Relaxed structures: amorphous In59Ga23Zn18 oxide

A learned potential made each cell by melting and quenching, and DFT then relaxed it at 0 K.

A cell of the glass, with its volume free (Ga10In24O58Zn7), relaxed in r2SCAN+rVV10:
99
Lattice="10.6324 0 0 0 10.6324 0 0 0 10.6324" pbc="T T T"
O 5.233 8.349 0.028
In 1.151 9.293 0.004
In 9.131 1.047 0.16
Zn 8.899 4.685 0.197
O 4.641 5.516 0.281
O 8.227 9.633 0.307
O 1.876 5.058 0.595
In 3.396 1.301 0.667
O 2.42 7.71 0.661
O 10.36 7.79 0.717
O 7.395 1.476 1.313
In 6.079 6.735 1.286
Ga 3.472 4.315 1.361
In 6.519 10.215 1.394
O 4.848 2.963 1.516
Ga 1.052 6.517 1.486
Zn 3.771 8.85 1.534
O 2.305 2.733 1.743
O 10.155 5.383 1.719
O 2.107 10.362 1.654
Ga 6.747 3.268 1.83
In 0.297 3.294 1.894
O 10.217 1.224 2.128
In 9.041 8.676 2.14
O 4.639 10.524 2.12
O 8.665 3.451 2.38
O 6.969 8.21 2.365
O 6.658 5.206 2.654
O 4.408 7.531 2.931
Ga 0.892 0.16 2.961
O 0.12 9.171 3.222
O 3.611 4.726 3.268
O 7.893 10.238 3.302
In 8.849 5.261 3.431
O 1.479 6.744 3.384
In 8.428 1.57 3.452
Zn 4.546 2.959 3.544
O 6.512 2.589 3.77
O 9.034 7.324 3.92
O 0.339 3.837 4.048
Ga 2.966 7.669 4.039
In 4.555 10.579 4.138
In 5.294 5.778 4.205
O 1.177 0.89 4.616
In 7.473 8.619 4.628
O 3.822 1.699 4.711
In 1.927 4.985 4.697
Zn 0.11 7.843 4.714
O 2.99 9.348 4.775
O 8.835 2.067 5.441
O 8.368 4.983 5.384
O 6.276 7.118 5.43
O 3.429 6.535 5.509
O 5.812 9.772 5.492
In 0.253 2.441 5.715
O 5.22 4.234 5.693
In 7.144 3.323 5.838
Ga 1.844 10.396 5.96
O 0.582 6.288 6.168
O 2.483 3.683 6.293
O 0.792 8.864 6.297
O 8.404 9.825 6.25
In 4.091 2.276 6.675
In 4.977 8.073 6.714
Ga 6.889 10.621 6.88
O 6.155 1.669 6.982
In 9.497 5.35 7.057
O 3.107 0.499 7.231
O 0.52 0.763 7.163
In 3.883 5.058 7.197
Ga 1.554 7.423 7.439
O 10.583 3.547 7.497
In 9.877 9.693 7.746
O 7.777 4.149 7.858
O 3.241 8.295 7.9
O 5.95 9.488 8.08
O 5.189 6.458 8.177
Zn 9.124 2.741 8.434
O 4.867 3.561 8.431
O 2.323 5.838 8.437
O 8.542 8.154 8.455
Ga 1.607 0.982 8.681
O 0.527 8.146 8.849
Zn 4.235 10.145 8.755
O 8.11 1.187 8.854
In 6.41 5.133 9.181
O 10.004 5.551 9.176
In 6.257 2.147 9.275
In 1.127 4.221 9.312
O 2.28 2.502 9.42
Zn 6.995 8.645 9.543
O 0.005 0.129 9.633
In 3.672 7.009 9.711
Ga 9.563 7.269 9.692
O 2.65 10.457 9.768
O 5.134 0.707 10.169
O 10.067 3.059 10.415
O 7.692 6.436 10.435
O 7.098 3.71 10.568

A cell of the glass, with its volume free (Ga9In25O59Zn8), relaxed in r2SCAN+rVV10:
101
Lattice="10.8452 0 0 0 10.8452 0 0 0 10.8452" pbc="T T T"
O 10.612 7.486 0.049
O 7.142 8.852 0.099
O 9.591 10.214 0.211
O 1.756 4.413 0.352
In 3.751 5.341 0.456
O 0.781 1.577 0.747
O 3.831 1.314 1.027
O 9.663 4.787 1.023
O 4.564 8.886 0.996
O 1.627 9.603 1.204
O 6.993 1.23 1.258
Ga 7.729 5.272 1.322
In 0.579 5.949 1.516
In 7.849 10.254 1.474
O 2.529 6.591 1.578
O 5.5 5.671 1.661
In 10.586 9.002 1.684
In 10.532 2.982 1.814
In 2.19 0.555 1.945
O 7.995 7.051 1.862
Zn 2.909 8.415 1.874
In 5.908 7.735 2.128
In 5.36 1.174 2.443
O 7.467 4.163 2.728
O 0.843 4.421 3.045
O 9.255 10.009 2.985
O 10.547 7.357 3.087
O 6.432 9.592 3.117
O 4.751 3.041 3.253
Ga 5.692 4.777 3.361
O 3.913 8.027 3.477
O 1.711 1.711 3.619
O 9.836 2.045 3.561
O 3.91 0.147 3.651
In 2.669 3.572 3.846
In 8.54 6.753 3.892
O 6.424 6.548 4.113
O 1.044 10.117 4.14
O 6.836 1.397 4.188
O 3.933 5.21 4.224
In 8.285 3.143 4.391
Ga 10.817 0.779 4.563
Ga 3.182 6.814 4.637
In 7.897 10.321 4.586
In 4.786 9.366 4.728
Zn 0.469 5.198 4.908
Ga 2.667 0.713 5.023
Ga 5.518 2.402 5.129
O 9.359 5.166 5.101
In 0.099 8.511 5.079
O 6.417 4.028 5.156
O 1.463 6.891 5.246
O 8.774 8.216 5.38
O 3.714 2.27 5.6
O 9.495 0.1 5.746
O 1.707 3.987 5.775
Zn 5.643 5.743 5.869
O 6.4 9.748 5.988
O 4.328 7.386 6.073
O 1.142 1.035 6.176
O 3.466 10.309 6.252
O 8.892 2.794 6.411
O 5.995 1.74 6.824
Ga 3.112 3.527 6.869
In 7.268 8.114 7.036
In 8.893 4.865 7.197
O 0.323 8.922 7.203
Zn 10.74 2.055 7.261
O 4.417 4.808 7.293
O 7.016 6.063 7.316
In 5.128 0.013 7.559
Ga 7.632 2.033 7.583
Zn 9.659 10.239 7.635
In 3.4 6.704 7.805
In 1.873 10.327 7.811
O 1.631 5.793 8.266
O 10.395 3.571 8.405
O 5.744 9.026 8.422
O 8.365 0.644 8.516
O 2.681 2.686 8.46
O 8.584 8.757 8.501
O 0.24 0.561 8.695
O 7.526 3.559 8.676
O 9.602 6.14 8.72
In 0.448 7.44 8.779
O 2.443 8.392 8.785
In 5.93 4.98 8.976
O 3.522 10.825 9.033
In 1.325 4.029 9.282
O 5.948 0.984 9.437
Zn 7.237 10.093 9.41
O 4.512 6.569 9.63
In 4.077 1.87 9.928
Zn 9.164 4.201 9.932
In 4.245 8.835 9.877
In 8.55 7.447 10.22
O 4.809 3.799 10.309
Ga 10.361 0.896 10.372
Zn 7.372 1.94 10.355
O 7.507 5.57 10.366
O 9.234 2.353 10.8

A cell of the glass, with its volume free (Ga10In24O58Zn7), relaxed in r2SCAN+rVV10:
99
Lattice="10.8182 0 0 0 10.8182 0 0 0 10.8182" pbc="T T T"
O 9.817 2.386 0.287
Zn 0.479 3.576 0.368
O 7.043 2.389 0.544
In 4.661 7.716 0.635
In 1.232 9.011 0.61
In 3.258 2.802 0.809
In 9.227 6.159 0.801
O 6.393 9.159 1.112
O 1.857 4.627 1.227
O 0.429 7.097 1.193
O 3.236 9.079 1.233
In 6.105 4.216 1.306
O 9.951 4.697 2.068
O 5.458 6.293 2.06
O 8.373 7.508 2.111
O 0.225 10.058 2.098
In 9.046 2.741 2.26
O 2.715 1.483 2.485
O 5.525 0.923 2.641
O 4.305 3.817 2.629
Zn 6.91 10.34 2.593
In 3.996 10.417 2.604
In 0.857 5.616 2.946
In 9.706 8.798 2.997
O 8.163 1.068 3.096
O 7.289 3.753 3.061
Zn 6.683 7.602 3.13
Ga 4.095 5.606 3.217
O 2.671 6.762 3.197
O 10.807 2.391 3.274
In 1.032 0.625 3.465
O 5.441 9.075 3.707
Zn 3.085 2.812 3.976
O 0.137 7.505 3.993
In 6.295 2.042 4.148
O 8.129 9.5 4.129
O 2.633 10.026 4.207
O 1.819 4.334 4.434
Zn 2.038 8.154 4.452
Ga 8.775 0.459 4.758
In 7.853 4.807 4.778
O 7.173 6.728 4.908
O 10.508 10.563 4.884
O 4.43 5.426 5.037
O 9.843 5.089 5.096
In 0.12 3.221 5.228
O 4.427 1.978 5.325
Zn 6.453 9.583 5.325
O 1.69 1.751 5.527
O 9.196 2.158 5.63
O 7.106 0.584 5.716
O 6.643 3.412 5.784
In 10.189 7.089 5.877
In 3.199 0.331 5.98
In 2.591 5.293 6.171
O 1.489 7.085 6.214
In 5.595 6.605 6.296
Ga 0.205 10.47 6.673
Ga 5.066 3.037 6.831
O 5.684 8.629 6.807
O 1.899 9.737 6.806
O 9.919 9.003 7.018
In 7.914 2.089 7.246
O 0.788 4.151 7.197
O 3.547 3.878 7.502
O 3.743 6.608 7.511
O 9.478 6.416 7.709
O 6.159 5.258 7.807
O 0.096 1.081 7.857
O 3.354 1.038 7.957
In 1.835 2.467 7.967
In 2.376 8.09 7.968
O 6.006 2.188 8.142
Ga 10.246 4.836 8.256
O 8.764 3.78 8.42
Ga 5.467 8.795 8.616
In 9.906 8.17 8.887
In 4.425 5.324 9.082
Zn 7.367 5.934 9.103
O 3.748 9.266 9.102
O 8.289 1.327 9.2
O 6.676 9.974 9.328
O 1.025 7.776 9.524
Ga 3.077 0.143 9.571
O 5.702 7.251 9.672
In 10.26 0.703 9.831
In 6.108 1.131 9.944
O 1.79 2.618 10.048
O 10.796 5.197 10.006
O 8.36 7.366 10.026
Ga 8.303 3.073 10.114
O 1.349 10.615 10.128
O 3.213 6.502 10.381
O 9.46 9.659 10.425
O 4.72 3.938 10.586
Ga 7.676 9.033 10.637
O 4.203 0.953 10.789
O 7.748 4.843 10.789
Ga 1.49 6.094 10.774

A cell of the glass, with its volume free (Ga9In25O59Zn8), relaxed in r2SCAN+rVV10:
101
Lattice="10.9068 0 0 0 10.9068 0 0 0 10.9068" pbc="T T T"
Zn 3.112 9.89 0.011
O 9.693 8.47 0.173
O 6.691 4.552 0.34
In 8.494 1.134 0.357
In 2.987 6.37 0.418
O 1.433 10.162 0.746
Ga 10.537 6.988 0.927
O 7.169 10.462 1.046
In 5.746 2.816 1.24
In 8.858 4.249 1.343
Zn 8.713 9.449 1.621
O 4.58 9.557 1.566
O 9.882 0.466 1.75
In 1.417 2.911 1.734
In 6.234 6.188 1.75
O 2.333 4.777 1.888
O 4.231 6.859 1.999
O 7.736 2.55 2.083
O 7.379 7.909 2.226
O 10.473 3.446 2.58
O 10.323 6.347 2.619
O 5.143 1.441 2.727
In 0.712 10.361 2.68
O 5.336 4.378 2.85
O 7.932 5.385 2.933
In 6.141 10.537 2.878
Ga 3.974 8.529 3.018
O 9.932 8.883 3.006
O 2.03 1.626 3.213
Zn 9.207 1.517 3.304
Ga 8.731 7.186 3.306
O 2.174 8.96 3.359
In 3.482 5.249 3.534
In 10.778 4.88 4.081
O 7.769 0.01 4.21
In 7.009 3.926 4.16
In 3.923 1.937 4.261
O 4.995 9.535 4.321
O 10.653 0.359 4.396
O 3.893 7.091 4.422
O 8.604 2.654 4.821
O 1.549 5.887 4.812
In 9.37 9.604 4.913
Zn 1.036 1.612 4.969
O 8.445 7.693 5.039
O 3.402 3.822 5.19
In 1.986 7.954 5.161
O 5.791 2.504 5.376
O 0.512 3.373 5.64
O 9.346 5.069 5.627
O 2.959 0.701 5.682
O 6.342 5.357 5.71
O 0.194 8.708 5.817
In 7.36 1.182 5.921
In 5.053 7.156 6.078
Zn 4.326 10.207 6.063
Ga 9.629 3.347 6.376
In 1.981 4.822 6.619
In 8.072 6.373 6.647
In 4.985 3.957 6.73
O 3.431 8.56 6.703
O 8.696 10.276 6.905
O 5.911 0.075 7.145
O 6.604 7.938 7.116
O 3.886 5.761 7.222
Zn 2.298 1.304 7.361
O 8.51 2.144 7.4
O 0.418 1.359 7.505
Ga 0.072 8.117 7.518
O 1.325 6.748 7.711
Ga 7.061 9.608 7.693
Ga 10.076 0.042 7.953
O 3.594 2.417 8.118
O 9.549 7.119 8.136
O 9.89 4.082 8.188
Zn 3.086 7.503 8.364
O 0.341 9.587 8.53
O 5.858 3.604 8.553
O 1.594 4.146 8.6
O 7.402 5.627 8.652
In 7.932 3.456 9.027
In 0.049 5.631 9.122
In 5.193 1.405 9.162
In 0.042 2.511 9.294
O 7.461 9.287 9.433
O 9.89 0.59 9.713
Ga 3.068 3.426 9.73
Ga 5.806 5.279 9.693
O 4.513 10.459 9.697
In 8.198 7.323 9.82
O 3.969 5.085 10.025
O 6.949 1.849 10.139
O 3.474 8.033 10.127
Zn 0.016 9.909 10.447
O 9.368 3.048 10.616
O 6.198 7.052 10.628
O 1.576 2.606 10.651
O 1.028 6.563 10.742
O 4.233 2.41 10.82
O 9.398 5.816 10.84
In 5.771 9.155 10.753

A cell of the glass, with its volume free (Ga10In24O58Zn7), relaxed in r2SCAN+rVV10:
99
Lattice="10.8575 0 0 0 10.8575 0 0 0 10.8575" pbc="T T T"
O 9.304 7.14 0.078
O 1.892 7.942 0.054
O 9.643 4.333 0.221
O 2.686 0.228 0.347
O 4.318 8.694 0.692
O 2.062 3.647 0.762
O 7.285 8.893 1.249
O 10.547 9.534 1.17
O 4.278 5.966 1.295
Ga 5.655 9.8 1.282
Ga 9.946 0.392 1.407
In 6.616 1.608 1.422
In 7.755 4.745 1.495
In 0.323 4.323 1.648
In 3.916 3.974 1.752
In 2.926 7.393 1.86
O 1.059 6.289 2.125
Ga 2.089 0.084 2.171
O 8.435 0.976 2.247
O 0.52 1.123 2.385
O 6.059 3.393 2.395
O 5.546 0.185 2.664
In 0.1 8.061 2.678
O 9.292 3.905 2.833
O 2.036 9.173 2.766
Ga 7.688 8.029 2.853
O 7.16 6.264 2.974
O 3.037 1.125 3.394
O 9.234 8.628 3.643
O 1.128 3.975 3.679
O 3.811 4.363 3.784
In 8.881 2.076 3.961
O 3.567 7.263 3.993
O 6.379 8.74 3.969
In 1.304 1.86 4.374
In 5.622 3.656 4.446
In 4.615 0.215 4.513
Zn 10.289 4.511 4.486
In 2.223 5.63 4.454
In 5.557 6.929 4.545
O 0.743 7.243 4.607
Zn 2.196 8.667 4.825
Zn 9.8 10.123 4.847
O 0.749 10.591 4.943
O 8.298 0.439 5.153
O 7.523 3.106 5.188
O 10.401 2.635 5.344
O 9.464 5.709 5.616
Zn 7.324 9.392 5.566
O 4.903 2.076 5.694
O 5.929 5.273 5.76
O 3.395 9.924 5.808
O 5.967 10.642 6.218
O 2.035 1.793 6.406
In 10.403 7.365 6.448
O 2.65 5.66 6.504
In 6.993 1.548 6.598
O 5.988 7.996 6.552
O 9.123 9.101 6.556
In 8.092 4.595 6.681
O 1.408 8.411 6.838
In 1.529 10.515 6.934
Zn 4.381 5.074 7.031
Ga 3.686 2.039 7.174
Zn 0.265 2.633 7.265
In 4.727 9.546 7.455
O 10.717 0.68 7.832
O 7.04 3.261 7.932
Ga 9.231 10.393 7.945
O 8.306 6.305 7.95
Ga 6.685 7.103 7.986
O 9.711 3.781 8.13
O 4.116 3.493 8.172
In 2.238 6.93 8.153
O 3.926 0.552 8.326
O 7.952 0.783 8.27
O 5.429 5.844 8.467
O 0.146 6.851 8.555
O 1.549 2.753 8.943
O 3.77 8.352 8.862
O 1.458 9.933 9.157
In 8.75 2.39 9.426
In 5.927 3.984 9.533
In 9.608 5.574 9.459
O 6.462 8.216 9.46
O 9.186 9.386 9.467
O 3.003 5.664 9.606
In 1.048 1 9.837
Ga 2.76 3.859 9.797
Zn 4.314 1.13 10.161
In 0.043 8.444 10.179
In 4.906 6.811 10.343
Ga 2.916 9.34 10.278
Ga 7.986 8.358 10.467
O 10.053 1.27 10.642
O 4.376 3.032 10.7
O 6.708 5.566 10.742
O 7.319 2.906 10.817
O 5.865 0.263 10.854

A cell of the glass, with its volume free (Ga9In25O59Zn8), relaxed in r2SCAN+rVV10:
101
Lattice="10.8451 0 0 0 10.8451 0 0 0 10.8451" pbc="T T T"
Zn 9.301 7.771 0.148
O 2.13 9.537 0.178
O 8.101 1.218 0.379
O 5.941 4.135 0.412
O 5.79 9.713 0.403
O 0.679 4.632 0.537
O 3.186 6.671 0.495
O 6.084 7.029 0.553
In 3.783 10.697 0.838
O 9.677 9.551 0.929
Ga 6.586 0.421 1.037
O 3.056 3.469 1.191
Ga 2.376 5.188 1.223
O 5.101 1.545 1.322
O 8.619 3.753 1.309
In 7.141 5.333 1.566
O 9.006 6.487 1.567
In 0.661 10.48 1.751
Ga 5.538 8.189 1.935
O 2.467 0.677 2.332
In 10.331 4.959 2.276
Zn 2.863 7.685 2.41
O 4.168 9.401 2.42
Zn 8.558 9.598 2.538
In 8.603 2.084 2.607
O 7.34 0.232 2.738
O 1.726 5.864 2.819
In 3.669 2.389 2.94
O 10.337 0.908 2.983
O 7.013 8.346 3.029
O 4.532 6.985 3.137
O 1.495 8.923 3.136
Zn 8.436 6.979 3.492
O 9.999 3.424 3.632
O 4.52 4.108 3.749
O 7.034 5.596 3.662
O 9.459 8.672 3.959
O 1.988 3.076 4.136
In 3.124 10.282 4.069
O 7.237 2.425 4.168
O 10.032 5.991 4.179
Ga 0.36 2.066 4.265
In 0.417 7.663 4.427
O 4.306 1.165 4.573
In 2.94 5.16 4.56
In 6.512 0.526 4.735
In 5.85 7.446 4.758
In 6.22 4.042 4.938
O 1.413 0.675 5.049
O 5.45 9.522 5.263
In 9.481 4.463 5.528
O 1.769 6.637 5.563
Ga 8.724 8.853 5.691
O 8.406 10.623 5.849
O 10.5 2.716 6.033
O 4.467 6.341 5.97
O 2.763 9.507 5.967
In 2.768 2.121 6.063
O 7.567 7.486 6.093
O 7.632 4.577 6.376
O 10.444 8.506 6.387
O 2.495 4.158 6.548
In 0.775 10.221 6.55
O 5.04 3.49 6.667
O 6.465 1.047 6.799
In 3.095 7.735 6.883
Zn 1.118 5.391 7.076
In 4.946 10.133 7.21
O 10.101 5.602 7.359
O 3.798 1.032 7.573
Ga 8.02 0.227 7.684
O 1.045 1.104 7.718
Ga 5.362 2.097 7.779
Ga 10.435 2.268 7.818
In 4.138 5.024 7.751
In 7.74 6.061 7.835
O 2.434 6.329 8.299
O 1.388 9.12 8.33
Zn 10.119 8.378 8.438
O 6.677 9.935 8.401
O 8.74 1.897 8.468
O 9.575 10.26 8.515
O 4.17 8.667 8.602
O 5.737 6.23 8.674
O 0.456 3.469 8.951
O 8.315 7.657 9.23
In 1.841 0.051 9.327
O 5.91 2.161 9.5
O 8.364 4.863 9.526
In 10.374 5.244 9.527
In 6.218 8.271 9.535
O 3.719 4.152 9.637
In 2.172 7.771 9.827
O 0.092 7.207 9.937
In 7.741 3.027 10.146
Zn 9.489 0.158 10.294
O 3.177 1.393 10.272
Zn 4.906 5.671 10.446
In 1.547 2.773 10.591
Ga 4.597 2.838 10.719
O 0.432 0.958 10.779
